Relaxed surfaces of Zr10C9 (C2/c)

Miller indices refer to the conventional cell with roughly a = 16.3 Å, b = 6.7 Å, c = 11.1 Å, beta = 119.5°. A slab's termination, or an adsorbate's site, needn't be the most stable one. Unless it was free, the lattice is the bulk crystal's, which may come from another functional.

A (42-3) slab with CO added as an adsorbate (C73OZr80), relaxed in RPBE with the first 76 atoms held:
154
Lattice="10.5939 0 0 -0.0209 21.1923 0 0 0 22.3153" pbc="T T F"
Zr 3.732 0.521 6.322
C 8.987 0.578 6.346
C 6.864 4.828 6.331
C 3.661 5.837 6.347
C 0.553 6.918 6.348
C 1.571 10.095 6.328
C 5.814 12.195 6.316
C 3.683 16.461 6.343
Zr 8.985 16.464 6.306
C 5.833 1.608 6.395
Zr 7.834 2.588 6.441
C 2.631 2.666 6.368
Zr 1.688 4.831 6.442
Zr 8.962 5.951 6.442
Zr 5.838 6.767 6.42
Zr 2.525 7.942 6.449
C 7.94 7.934 6.388
Zr 10.075 9.074 6.448
Zr 6.979 10.203 6.41
C 8.965 11.149 6.351
Zr 3.64 11.279 6.426
Zr 0.485 12.234 6.43
C 2.645 13.248 6.411
Zr 4.756 14.382 6.431
C 10.033 14.353 6.36
C 6.875 15.415 6.383
C 0.482 17.498 6.383
C 7.936 18.555 6.395
C 4.725 19.666 6.386
C 1.578 20.732 6.392
Zr 0.59 1.487 6.467
Zr 4.745 3.685 6.496
Zr 7.931 13.329 6.472
Zr 1.556 15.43 6.465
Zr 5.812 17.509 6.479
Zr 2.641 18.57 6.473
Zr 10.017 19.599 6.475
Zr 6.853 20.661 6.492
Zr 7.913 7.993 8.632
Zr 9.002 0.571 8.749
C 0.546 1.599 8.704
Zr 2.595 2.75 8.737
C 7.914 2.656 8.704
C 4.741 3.692 8.723
C 1.582 4.769 8.718
Zr 6.888 4.801 8.747
Zr 3.702 5.882 8.738
C 8.996 5.851 8.685
Zr 0.491 6.925 8.741
C 5.81 6.915 8.677
C 2.631 7.978 8.685
C 10.044 9.043 8.704
Zr 1.591 10.104 8.718
C 6.868 10.102 8.68
Zr 8.985 11.143 8.741
C 3.685 11.174 8.679
Zr 5.791 12.213 8.713
C 0.503 12.251 8.708
Zr 2.639 13.281 8.662
C 7.937 13.325 8.706
Zr 10.091 14.253 8.738
C 4.763 14.357 8.709
C 1.541 15.41 8.714
Zr 6.797 15.364 8.735
Zr 0.573 17.545 8.737
C 5.811 17.526 8.731
C 2.61 18.582 8.722
C 10.045 19.617 8.729
Zr 5.876 1.652 8.769
Zr 10.034 3.734 8.791
Zr 4.761 9.033 8.771
Zr 3.684 16.437 8.761
Zr 7.893 18.63 8.757
Zr 4.762 19.546 8.761
Zr 1.491 20.647 8.766
C 6.844 20.67 8.756
Zr 6.842 20.693 11.04
C 8.995 0.56 11.131
Zr 0.539 1.606 11.065
C 5.819 1.614 11.128
C 2.633 2.681 11.105
Zr 7.931 2.65 11.079
Zr 4.738 3.733 11.073
C 10.041 3.771 11.087
Zr 1.611 4.799 11.104
C 6.879 4.841 11.086
Zr 9.021 5.794 11.064
C 3.708 5.882 11.092
C 0.488 6.939 11.104
Zr 5.727 6.875 11.061
Zr 2.621 7.972 11.056
C 4.758 9.051 11.06
Zr 10.114 9.078 11.052
C 1.56 10.11 11.084
Zr 6.843 10.178 11.057
Zr 3.711 11.094 11.058
C 8.994 11.147 11.091
Zr 0.439 12.181 11.078
C 5.794 12.197 11.085
Zr 7.921 13.288 11.054
C 10.063 14.317 11.101
Zr 4.806 14.362 11.081
C 6.841 15.37 11.105
Zr 1.514 15.475 11.076
C 3.668 16.404 11.109
C 0.508 17.479 11.109
Zr 5.814 17.514 11.105
Zr 2.619 18.586 11.075
C 7.921 18.554 11.135
C 4.737 19.628 11.135
Zr 10.011 19.624 11.104
C 1.563 20.691 11.116
Zr 3.707 0.555 11.213
Zr 8.965 16.445 11.154
Zr 9.989 3.752 13.337
Zr 6.879 4.85 13.318
Zr 0.467 7.001 13.325
Zr 4.752 9.038 13.331
Zr 1.584 10.111 13.341
Zr 8.966 11.15 13.343
Zr 5.792 12.208 13.339
Zr 3.672 16.398 13.342
C 3.702 0.553 13.425
Zr 9.111 0.626 13.371
C 0.49 1.609 13.444
Zr 5.786 1.77 13.397
Zr 2.627 2.689 13.415
C 4.839 3.687 13.415
Zr 3.692 5.895 13.406
C 8.966 5.884 13.412
C 5.81 6.944 13.419
C 2.64 7.988 13.449
C 10.01 9.026 13.435
C 6.871 10.076 13.422
C 3.667 11.182 13.419
C 0.525 12.234 13.435
C 4.729 14.315 13.429
Zr 10.049 14.298 13.352
Zr 6.847 15.34 13.386
C 8.958 16.479 13.404
Zr 0.53 17.502 13.386
Zr 7.967 18.442 13.392
Zr 4.617 19.531 13.41
Zr 1.536 20.676 13.379
C 7.932 2.659 13.483
C 1.521 4.803 13.528
Zr 7.911 8.002 13.491
Zr 2.617 13.257 13.512
C 7.916 13.274 13.473
C 1.571 15.373 13.452
C 5.793 17.534 13.497
C 2.638 18.574 13.458
C 10.034 19.628 13.483
O 2.364 4.583 14.637

A (201) slab with CO added as an adsorbate (C37OZr40), relaxed in RPBE with the first 38 atoms held:
78
Lattice="6.7136 0 0 3.3568 16.7357 0 0 0 22.2778" pbc="T T F"
C 2.514 2.53 6.334
C 5.891 5.87 6.304
C 2.539 9.204 6.316
Zr 4.182 10.929 6.272
C 2.537 12.529 6.34
C 5.879 15.905 6.322
Zr 0.86 0.819 6.44
Zr 4.176 0.818 6.437
C 5.878 2.559 6.351
Zr 4.275 4.099 6.442
Zr 7.483 4.1 6.448
Zr 4.262 7.64 6.446
Zr 7.473 7.618 6.403
C 5.869 9.181 6.361
C 5.854 12.545 6.355
Zr 4.208 14.217 6.447
Zr 7.54 14.239 6.405
C 9.22 15.901 6.408
Zr 7.564 10.912 6.466
Zr 9.232 15.92 8.63
C 0.835 0.828 8.708
C 4.199 0.826 8.697
Zr 2.525 2.524 8.714
C 4.192 4.201 8.684
C 7.554 4.198 8.71
Zr 5.867 5.852 8.703
C 4.194 7.578 8.671
C 7.554 7.571 8.675
Zr 2.463 9.152 8.705
Zr 5.926 9.174 8.738
C 7.558 10.894 8.686
Zr 5.927 12.609 8.703
Zr 9.18 12.629 8.721
C 4.192 14.198 8.698
C 7.556 14.2 8.701
Zr 5.873 15.922 8.736
Zr 5.871 2.487 8.752
Zr 2.528 5.85 8.779
Zr 4.145 0.894 11.048
C 2.523 5.858 11.05
Zr 4.204 7.547 11.048
Zr 7.559 10.874 11.04
Zr 0.892 0.901 11.059
C 2.516 2.485 11.097
C 5.878 2.485 11.102
Zr 4.206 4.206 11.055
Zr 7.541 4.224 11.068
C 5.869 5.86 11.075
Zr 7.546 7.525 11.071
C 2.528 9.232 11.061
C 5.866 9.23 11.071
C 5.872 12.595 11.075
C 9.236 12.593 11.078
Zr 4.248 14.166 11.054
Zr 7.502 14.188 11.074
C 5.877 15.901 11.087
Zr 4.196 10.867 11.151
Zr 5.84 2.452 13.321
Zr 2.502 9.209 13.339
Zr 5.894 9.21 13.346
Zr 9.221 12.572 13.336
Zr 5.867 15.894 13.312
C 0.819 0.808 13.43
C 4.207 0.823 13.449
Zr 2.56 2.476 13.355
C 4.185 4.198 13.435
Zr 2.546 5.883 13.373
Zr 5.849 5.88 13.375
C 4.193 7.522 13.438
C 7.555 7.65 13.365
C 4.208 10.916 13.358
C 7.547 10.906 13.449
Zr 5.889 12.549 13.38
C 7.572 14.238 13.413
C 4.176 14.251 13.445
Zr 9.242 15.884 13.51
C 0.84 4.132 13.565
O 7.555 5.059 14.611

A (201) slab with C7Zr10 beyond the crystal's formula (C43Zr50), relaxed in r2SCAN:
93
Lattice="6.6823 0 0 3.3412 16.6589 0 0 0 24.6002" pbc="T T F"
Zr 2.511 5.938 7.52
C 0.835 4.156 7.612
C 4.17 4.161 7.616
C 4.155 7.473 7.609
C 7.541 7.482 7.64
C 7.513 10.826 7.583
C 4.172 14.204 7.57
C 7.522 14.189 7.588
Zr 2.503 2.72 7.708
Zr 5.844 2.706 7.656
Zr 5.84 5.905 7.745
Zr 2.497 9.151 7.715
Zr 5.86 9.166 7.672
C 4.186 10.825 7.68
Zr 2.491 12.423 7.683
Zr 5.863 12.422 7.682
Zr 5.841 15.643 7.662
Zr 9.192 15.643 7.676
C 5.845 2.544 9.884
C 2.502 2.558 9.887
C 5.842 5.849 9.938
C 2.512 9.136 9.936
C 5.843 9.138 9.94
Zr 4.178 10.842 9.89
C 2.512 12.478 9.915
C 5.842 12.476 9.914
C 5.846 15.845 9.852
C 9.188 15.84 9.893
Zr 0.842 0.835 9.995
Zr 4.166 0.84 9.991
Zr 4.225 4.146 10.009
Zr 7.464 4.142 10.008
Zr 7.469 7.549 9.974
Zr 4.227 7.576 9.996
Zr 7.519 10.835 9.993
Zr 4.183 14.128 9.971
Zr 7.51 14.151 9.954
C 4.176 0.828 12.248
Zr 9.187 15.844 12.19
C 0.831 0.828 12.252
Zr 2.505 2.517 12.291
Zr 5.846 2.495 12.309
C 4.172 4.183 12.349
Zr 5.845 5.829 12.317
C 4.176 7.537 12.316
C 7.523 7.534 12.313
Zr 2.447 9.094 12.309
Zr 5.905 9.112 12.325
C 7.524 10.835 12.3
Zr 5.905 12.558 12.275
Zr 9.129 12.577 12.291
C 4.176 14.133 12.284
C 7.523 14.137 12.287
Zr 5.845 15.842 12.283
C 7.517 4.184 12.352
Zr 2.505 5.826 12.411
Zr 0.884 0.865 14.591
Zr 4.123 0.87 14.592
Zr 4.183 4.177 14.605
Zr 7.508 4.172 14.61
Zr 4.183 7.542 14.629
Zr 7.51 7.52 14.646
Zr 7.519 10.836 14.607
Zr 4.227 14.094 14.604
Zr 7.468 14.121 14.626
C 2.504 2.468 14.716
C 5.843 2.453 14.713
C 2.506 5.83 14.707
C 5.846 5.825 14.749
C 2.512 9.193 14.685
C 5.842 9.194 14.686
Zr 4.178 10.829 14.71
C 5.843 12.532 14.66
C 9.194 12.535 14.664
C 5.842 15.822 14.662
Zr 2.503 2.306 16.944
Zr 5.844 2.292 16.892
Zr 2.51 6.027 16.924
Zr 5.841 6.028 16.938
Zr 2.491 9.248 16.917
Zr 5.863 9.249 16.918
C 4.186 10.845 16.92
Zr 5.86 12.504 16.928
Zr 9.179 12.52 16.886
Zr 5.84 15.766 16.855
C 0.829 0.85 16.985
C 4.177 0.856 16.988
C 4.172 7.467 17.031
C 7.522 7.481 17.012
C 7.513 10.845 17.017
C 4.154 14.198 16.991
C 7.541 14.188 16.96
Zr 9.193 15.733 17.079

A (201) slab with C5Zr10 beyond the crystal's formula (C41Zr50), relaxed in r2SCAN:
91
Lattice="6.6823 0 0 3.3412 16.6589 0 0 0 24.6002" pbc="T T F"
C 0.87 4.171 7.614
C 4.191 4.203 7.611
Zr 2.624 5.809 7.561
C 4.143 7.486 7.586
C 7.496 10.814 7.578
C 4.167 14.197 7.586
C 7.515 14.19 7.594
Zr 2.517 2.68 7.724
Zr 5.877 2.681 7.672
Zr 2.542 9.207 7.715
Zr 5.771 9.251 7.682
C 4.159 10.789 7.669
Zr 9.163 12.447 7.702
Zr 5.853 12.453 7.705
Zr 5.837 15.651 7.674
Zr 9.187 15.651 7.69
Zr 5.809 5.836 7.754
C 5.862 2.532 9.893
C 2.521 2.553 9.894
C 5.852 5.85 9.926
C 2.494 9.132 9.919
C 5.833 9.143 9.931
Zr 4.163 10.853 9.94
C 5.832 12.481 9.927
C 9.182 12.482 9.925
C 5.847 15.844 9.861
C 9.188 15.837 9.909
Zr 0.847 0.841 10.001
Zr 4.176 0.839 9.999
Zr 4.242 4.126 10.021
Zr 7.482 4.153 9.996
Zr 4.214 7.571 9.973
Zr 7.448 7.563 10.005
Zr 7.507 10.839 9.993
Zr 4.178 14.134 9.984
Zr 7.504 14.152 9.97
Zr 9.192 15.844 12.2
C 0.84 0.83 12.255
C 4.185 0.826 12.257
Zr 2.517 2.516 12.292
Zr 5.858 2.495 12.308
C 0.844 4.186 12.343
C 4.181 4.181 12.346
Zr 5.848 5.829 12.31
C 4.164 7.532 12.302
C 7.518 7.525 12.29
Zr 2.441 9.099 12.302
Zr 5.894 9.118 12.317
C 7.513 10.835 12.3
Zr 5.894 12.553 12.284
Zr 9.123 12.572 12.298
C 4.164 14.138 12.298
C 7.518 14.146 12.31
Zr 5.848 15.842 12.291
Zr 2.51 5.826 12.4
Zr 0.901 0.885 14.579
Zr 4.141 0.858 14.605
Zr 4.188 4.171 14.599
Zr 7.517 4.173 14.601
Zr 4.178 7.536 14.616
Zr 7.504 7.519 14.63
Zr 7.507 10.832 14.607
Zr 4.214 14.1 14.627
Zr 7.448 14.107 14.595
C 2.521 2.479 14.708
C 5.862 2.458 14.706
C 2.506 5.833 14.691
C 5.847 5.826 14.739
C 2.5 9.189 14.675
C 5.832 9.189 14.674
Zr 4.163 10.818 14.66
C 5.833 12.527 14.669
C 9.176 12.538 14.682
C 5.852 15.821 14.674
Zr 5.809 15.834 16.846
Zr 2.535 2.331 16.929
Zr 5.859 2.332 16.876
Zr 2.504 6.02 16.91
Zr 5.837 6.02 16.926
Zr 2.48 9.224 16.899
Zr 5.853 9.218 16.895
C 4.159 10.882 16.931
Zr 5.771 12.42 16.918
Zr 2.542 12.464 16.885
C 0.85 0.808 16.989
C 4.211 0.841 16.987
C 4.167 7.473 17.014
C 7.515 7.48 17.006
C 7.496 10.856 17.022
C 4.143 14.185 17.014
Zr 9.306 15.861 17.039

A (201) slab with C7Zr10 beyond the crystal's formula (C88Zr100), relaxed in r2SCAN:
188
Lattice="6.6823 0 0 0 33.3178 0 0 0 24.6002" pbc="T T F"
Zr 2.512 5.972 7.478
C 0.831 30.834 7.541
Zr 2.503 2.736 7.64
Zr 5.844 2.72 7.588
C 0.835 4.171 7.551
C 4.172 4.177 7.556
C 0.861 7.513 7.608
C 4.153 7.499 7.571
Zr 5.864 9.222 7.649
C 0.83 10.86 7.582
C 0.841 14.205 7.624
C 4.173 14.232 7.632
C 4.158 17.515 7.615
Zr 5.861 22.515 7.554
C 0.813 24.1 7.648
C 4.171 27.453 7.584
C 4.18 30.819 7.563
Zr 2.498 32.274 7.622
Zr 5.851 32.275 7.636
Zr 5.841 5.936 7.693
Zr 2.498 9.202 7.693
C 4.19 10.858 7.677
Zr 2.488 12.504 7.696
Zr 5.867 12.5 7.691
Zr 2.576 15.769 7.72
Zr 5.767 15.769 7.716
Zr 2.583 19.246 7.716
C 0.811 20.813 7.658
C 4.182 20.795 7.698
C 4.194 24.114 7.668
Zr 2.518 25.78 7.682
Zr 5.837 25.762 7.727
C 0.843 27.453 7.681
Zr 2.521 29.047 7.67
Zr 5.831 29.047 7.67
Zr 5.783 19.268 7.767
Zr 2.493 22.498 7.78
C 5.845 2.549 9.817
C 2.502 2.562 9.82
C 2.503 32.498 9.809
C 5.847 32.491 9.849
Zr 0.842 0.829 9.936
Zr 4.166 0.834 9.926
Zr 0.781 4.147 9.94
Zr 4.226 4.153 9.941
C 5.846 5.865 9.885
Zr 0.786 7.569 9.933
C 2.513 9.157 9.918
C 5.844 9.158 9.922
Zr 4.178 10.863 9.884
C 2.512 12.499 9.938
C 5.843 12.5 9.939
C 5.85 15.854 9.934
Zr 0.835 27.483 9.89
C 2.499 29.12 9.901
C 5.852 29.123 9.902
Zr 0.84 30.776 9.945
Zr 4.169 30.798 9.927
Zr 4.229 7.597 9.958
Zr 0.838 10.862 9.989
Zr 4.184 14.142 10.006
Zr 0.825 14.186 9.955
C 2.504 15.852 9.972
Zr 4.182 17.493 9.992
C 2.501 19.197 9.968
C 5.847 19.203 9.971
Zr 0.886 20.767 10.03
C 2.499 22.485 9.978
Zr 0.884 24.21 10.018
Zr 4.126 24.185 9.993
C 2.501 25.777 9.954
C 5.851 25.778 9.951
Zr 4.177 27.477 9.994
Zr 0.821 17.498 10.066
Zr 4.125 20.787 10.066
Zr 5.846 32.51 12.146
C 0.829 0.832 12.199
C 4.176 0.832 12.192
Zr 2.512 2.526 12.224
Zr 5.841 2.5 12.244
Zr 2.514 15.847 12.239
Zr 2.5 32.507 12.242
C 0.837 4.189 12.28
C 4.167 4.19 12.255
Zr 5.838 5.824 12.263
C 0.843 7.541 12.281
C 4.175 7.538 12.275
Zr 2.445 9.095 12.29
Zr 5.909 9.114 12.307
C 0.842 10.835 12.3
Zr 2.445 12.576 12.311
Zr 5.909 12.557 12.293
C 0.843 14.13 12.319
C 4.175 14.133 12.325
Zr 5.838 15.846 12.337
C 0.837 17.482 12.32
C 4.167 17.48 12.345
C 0.833 24.19 12.341
C 4.18 24.189 12.338
Zr 5.786 25.748 12.321
Zr 2.563 25.766 12.338
C 4.181 27.494 12.3
Zr 2.563 29.222 12.263
Zr 5.786 29.24 12.279
C 0.833 30.799 12.259
C 4.18 30.8 12.262
Zr 2.514 5.824 12.361
Zr 2.512 19.145 12.377
Zr 5.841 19.171 12.356
C 0.829 20.838 12.401
C 4.176 20.839 12.408
Zr 2.5 22.481 12.358
Zr 5.846 22.478 12.454
Zr 4.125 0.883 14.534
Zr 0.821 4.173 14.534
Zr 0.886 0.903 14.57
C 2.501 2.474 14.632
C 5.847 2.468 14.629
Zr 4.182 4.178 14.608
C 2.504 5.818 14.628
Zr 0.825 7.485 14.646
Zr 4.184 7.529 14.594
Zr 0.838 10.809 14.611
Zr 4.229 14.074 14.642
Zr 4.177 27.512 14.606
C 2.501 29.212 14.647
C 5.851 29.211 14.649
Zr 0.884 30.778 14.583
Zr 4.126 30.804 14.607
C 2.499 32.503 14.622
C 5.85 5.817 14.666
C 2.512 9.172 14.662
C 5.843 9.17 14.661
Zr 4.178 10.807 14.717
C 2.513 12.514 14.682
C 5.844 12.513 14.678
Zr 0.786 14.101 14.667
C 5.846 15.805 14.715
Zr 0.781 17.523 14.66
Zr 4.226 17.518 14.659
Zr 0.842 20.842 14.664
Zr 4.166 20.837 14.674
Zr 0.84 24.213 14.656
Zr 4.169 24.19 14.674
C 2.499 25.868 14.699
C 5.852 25.866 14.698
Zr 0.835 27.506 14.71
C 2.502 19.108 14.78
C 5.845 19.122 14.783
C 2.503 22.491 14.791
C 5.847 22.498 14.751
Zr 5.783 2.402 16.833
Zr 2.493 32.49 16.821
C 0.811 0.858 16.942
C 4.182 0.875 16.902
Zr 2.583 2.425 16.884
Zr 2.576 5.902 16.88
Zr 5.767 5.902 16.884
Zr 2.488 9.166 16.904
Zr 5.867 9.171 16.91
C 4.19 10.812 16.923
Zr 2.498 12.468 16.908
Zr 5.841 15.735 16.908
Zr 2.521 25.941 16.93
Zr 5.831 25.941 16.931
C 0.843 27.536 16.919
Zr 2.518 29.209 16.918
Zr 5.837 29.226 16.873
C 4.194 30.875 16.932
C 4.158 4.155 16.985
C 4.173 7.438 16.968
C 0.841 7.465 16.976
C 0.83 10.811 17.018
Zr 5.864 12.449 16.951
C 0.861 14.158 16.992
C 4.153 14.172 17.029
C 0.835 17.499 17.049
C 4.172 17.493 17.044
Zr 2.503 18.935 16.96
Zr 5.844 18.95 17.012
Zr 2.498 22.714 16.979
Zr 5.851 22.713 16.964
C 4.18 24.169 17.037
C 4.171 27.535 17.016
C 0.813 30.888 16.953
Zr 5.861 32.474 17.046
Zr 2.512 15.698 17.122
C 0.831 24.154 17.059

A (201) slab with C8Zr20 beyond the crystal's formula (C80Zr100), relaxed in r2SCAN:
180
Lattice="6.6823 0 0 0 33.3178 0 0 0 24.6002" pbc="T T F"
C 0.866 4.17 7.609
C 4.188 4.203 7.608
Zr 2.621 5.812 7.561
C 4.142 7.487 7.582
C 0.815 10.815 7.575
C 0.833 14.191 7.594
C 4.168 14.197 7.586
C 4.215 20.848 7.617
C 0.847 20.863 7.607
Zr 5.953 22.448 7.583
C 0.816 24.207 7.598
C 0.817 27.429 7.641
C 0.829 30.799 7.61
C 4.176 30.84 7.585
Zr 2.516 2.681 7.72
Zr 5.873 2.681 7.669
Zr 2.543 9.208 7.713
Zr 5.774 9.252 7.679
C 4.161 10.789 7.667
Zr 2.482 12.448 7.7
Zr 5.855 12.454 7.703
Zr 2.505 15.652 7.69
Zr 5.838 15.652 7.674
Zr 2.532 19.339 7.674
Zr 5.859 19.336 7.724
Zr 2.366 25.826 7.681
Zr 5.94 25.784 7.713
Zr 2.444 29.187 7.712
Zr 5.893 29.189 7.716
Zr 2.503 32.328 7.688
Zr 5.841 32.33 7.706
Zr 5.807 5.836 7.751
Zr 2.473 22.478 7.754
C 5.861 2.534 9.893
C 2.519 2.558 9.892
C 5.851 5.851 9.923
C 2.494 9.133 9.916
C 5.835 9.144 9.929
Zr 4.164 10.852 9.938
C 2.501 12.481 9.925
C 5.833 12.482 9.925
C 2.506 15.836 9.909
C 5.847 15.843 9.862
C 2.521 19.187 9.895
C 5.861 19.209 9.896
C 2.51 22.501 9.927
C 2.498 25.802 9.922
C 5.826 25.788 9.902
Zr 0.826 27.507 9.926
C 2.496 29.135 9.917
C 5.84 29.141 9.915
C 2.507 32.506 9.867
C 5.844 32.5 9.916
Zr 0.845 0.845 10.002
Zr 4.176 0.841 10
Zr 4.241 4.129 10.019
Zr 0.799 4.156 9.994
Zr 0.767 7.563 10.003
Zr 4.215 7.572 9.972
Zr 0.825 10.839 9.992
Zr 0.822 14.148 9.97
Zr 4.179 14.131 9.984
Zr 0.834 17.494 9.998
Zr 4.187 17.496 10.001
Zr 0.896 20.783 10.021
Zr 4.138 20.803 10
Zr 0.873 24.21 10.002
Zr 4.11 24.222 10.002
Zr 4.163 27.501 10.044
Zr 0.839 30.805 10.004
Zr 4.165 30.811 9.973
Zr 2.51 15.841 12.2
Zr 5.847 32.505 12.2
C 0.839 0.836 12.257
C 4.184 0.832 12.26
Zr 2.514 2.519 12.291
Zr 5.857 2.499 12.308
C 0.843 4.189 12.342
C 4.18 4.185 12.343
Zr 5.848 5.831 12.309
C 0.836 7.527 12.289
C 4.165 7.535 12.301
Zr 2.442 9.1 12.302
Zr 5.894 9.119 12.315
C 0.832 10.835 12.3
Zr 2.442 12.57 12.298
Zr 5.894 12.551 12.285
C 0.836 14.144 12.311
C 4.165 14.136 12.299
Zr 5.848 15.839 12.292
C 0.843 17.481 12.258
C 4.18 17.485 12.257
Zr 2.514 19.152 12.309
Zr 5.857 19.171 12.292
C 0.839 20.834 12.343
C 4.184 20.839 12.341
Zr 2.508 22.486 12.311
C 0.825 24.182 12.299
C 4.176 24.182 12.288
Zr 2.545 25.767 12.314
Zr 5.789 25.751 12.301
C 4.177 27.494 12.3
Zr 2.545 29.221 12.286
Zr 5.789 29.237 12.3
C 0.825 30.807 12.301
C 4.176 30.807 12.313
Zr 2.508 32.503 12.289
Zr 2.51 5.829 12.4
Zr 5.847 22.484 12.4
Zr 0.896 0.888 14.579
Zr 4.138 0.867 14.6
Zr 0.834 4.176 14.602
Zr 4.187 4.175 14.599
Zr 0.822 7.522 14.63
Zr 4.179 7.539 14.616
Zr 0.825 10.832 14.608
Zr 0.767 14.107 14.597
Zr 4.215 14.099 14.628
Zr 0.799 17.515 14.607
Zr 4.241 17.541 14.581
Zr 0.845 20.825 14.598
Zr 4.176 20.83 14.6
Zr 0.839 24.183 14.596
Zr 4.165 24.177 14.628
Zr 4.163 27.488 14.556
Zr 0.873 30.778 14.598
Zr 4.11 30.766 14.598
C 2.521 2.484 14.705
C 5.861 2.462 14.704
C 2.506 5.834 14.691
C 5.847 5.827 14.738
C 2.501 9.189 14.675
C 5.833 9.189 14.675
Zr 4.164 10.818 14.662
C 2.494 12.538 14.684
C 5.835 12.527 14.671
C 5.851 15.819 14.677
C 2.519 19.113 14.708
C 5.861 19.137 14.707
C 2.507 22.482 14.733
C 5.844 22.489 14.684
C 5.84 25.847 14.685
C 2.496 25.853 14.683
Zr 0.826 27.481 14.674
C 2.498 29.187 14.678
C 5.826 29.201 14.698
C 2.51 32.488 14.673
Zr 5.807 15.834 16.85
Zr 2.473 32.51 16.846
Zr 2.532 2.332 16.926
Zr 5.859 2.335 16.876
Zr 2.505 6.019 16.911
Zr 5.838 6.019 16.926
Zr 2.482 9.223 16.9
Zr 5.855 9.216 16.897
C 4.161 10.881 16.933
Zr 5.774 12.419 16.921
Zr 2.543 12.463 16.888
Zr 2.516 18.99 16.88
Zr 5.873 18.99 16.931
Zr 2.503 22.66 16.912
Zr 5.841 22.658 16.894
Zr 2.444 25.802 16.889
Zr 5.893 25.8 16.884
Zr 2.366 29.163 16.919
Zr 5.94 29.204 16.888
C 0.847 0.807 16.993
C 4.215 0.823 16.983
C 0.833 7.48 17.006
C 4.168 7.474 17.014
C 0.815 10.855 17.025
C 4.142 14.184 17.018
Zr 2.621 15.859 17.039
C 0.866 17.5 16.991
C 4.188 17.467 16.992
C 4.176 24.148 17.015
C 0.829 24.189 16.99
C 0.817 27.56 16.959
C 0.816 30.782 17.002
Zr 5.953 32.541 17.017

A (201) slab with C3Zr10 beyond the crystal's formula (C39Zr50), relaxed in r2SCAN:
89
Lattice="6.6823 0 0 3.3412 16.6589 0 0 0 24.6002" pbc="T T F"
C 0.874 4.188 7.617
C 4.189 4.202 7.607
Zr 2.613 5.787 7.582
C 4.156 7.549 7.599
C 4.158 10.77 7.641
C 4.17 14.141 7.612
C 7.517 14.182 7.587
Zr 2.519 2.675 7.724
Zr 5.873 2.678 7.676
Zr 2.599 9.126 7.713
Zr 5.706 9.167 7.681
Zr 2.552 12.53 7.717
Zr 5.785 12.528 7.713
Zr 5.844 15.671 7.691
Zr 9.182 15.673 7.709
Zr 5.815 5.818 7.754
C 5.863 2.529 9.897
C 2.519 2.553 9.897
C 5.852 5.843 9.926
C 2.485 9.129 9.902
C 5.839 9.144 9.921
Zr 4.167 10.847 9.927
C 5.836 12.476 9.918
C 9.181 12.482 9.916
C 5.848 15.846 9.87
C 9.186 15.839 9.918
Zr 0.844 0.84 10.002
Zr 4.175 0.837 10
Zr 4.238 4.126 10.021
Zr 7.48 4.147 10
Zr 4.215 7.552 10.001
Zr 7.451 7.565 10.001
Zr 7.504 10.842 10.044
Zr 4.179 14.143 10.005
Zr 7.505 14.15 9.973
Zr 9.188 15.843 12.201
C 0.839 0.832 12.259
C 4.183 0.828 12.261
Zr 2.514 2.515 12.292
Zr 5.855 2.496 12.308
C 0.842 4.183 12.34
C 4.18 4.18 12.341
Zr 5.849 5.83 12.31
C 4.166 7.524 12.298
C 7.517 7.525 12.287
Zr 2.448 9.094 12.3
Zr 5.886 9.11 12.312
C 7.518 10.835 12.3
Zr 5.886 12.56 12.288
Zr 9.13 12.576 12.301
C 4.166 14.146 12.302
C 7.517 14.146 12.313
Zr 5.849 15.841 12.29
Zr 2.506 5.828 12.399
Zr 0.897 0.885 14.579
Zr 4.139 0.864 14.601
Zr 4.186 4.171 14.598
Zr 7.517 4.174 14.601
Zr 4.179 7.527 14.595
Zr 7.505 7.521 14.627
Zr 7.504 10.829 14.556
Zr 4.215 14.118 14.599
Zr 7.451 14.106 14.599
C 2.521 2.482 14.703
C 5.861 2.459 14.703
C 2.503 5.831 14.682
C 5.848 5.825 14.73
C 2.499 9.189 14.684
C 5.836 9.195 14.682
Zr 4.167 10.823 14.673
C 5.839 12.527 14.679
C 9.168 12.541 14.699
C 5.852 15.827 14.675
Zr 5.815 15.852 16.846
Zr 2.532 2.334 16.924
Zr 5.86 2.336 16.876
Zr 2.5 5.998 16.892
Zr 5.844 6 16.91
Zr 2.552 9.14 16.883
Zr 5.785 9.142 16.887
Zr 2.599 12.545 16.887
Zr 5.706 12.503 16.919
C 0.847 0.809 16.993
C 4.215 0.824 16.983
C 4.17 7.53 16.988
C 7.517 7.488 17.013
C 4.158 10.9 16.959
C 4.156 14.122 17.001
Zr 9.296 15.883 17.018
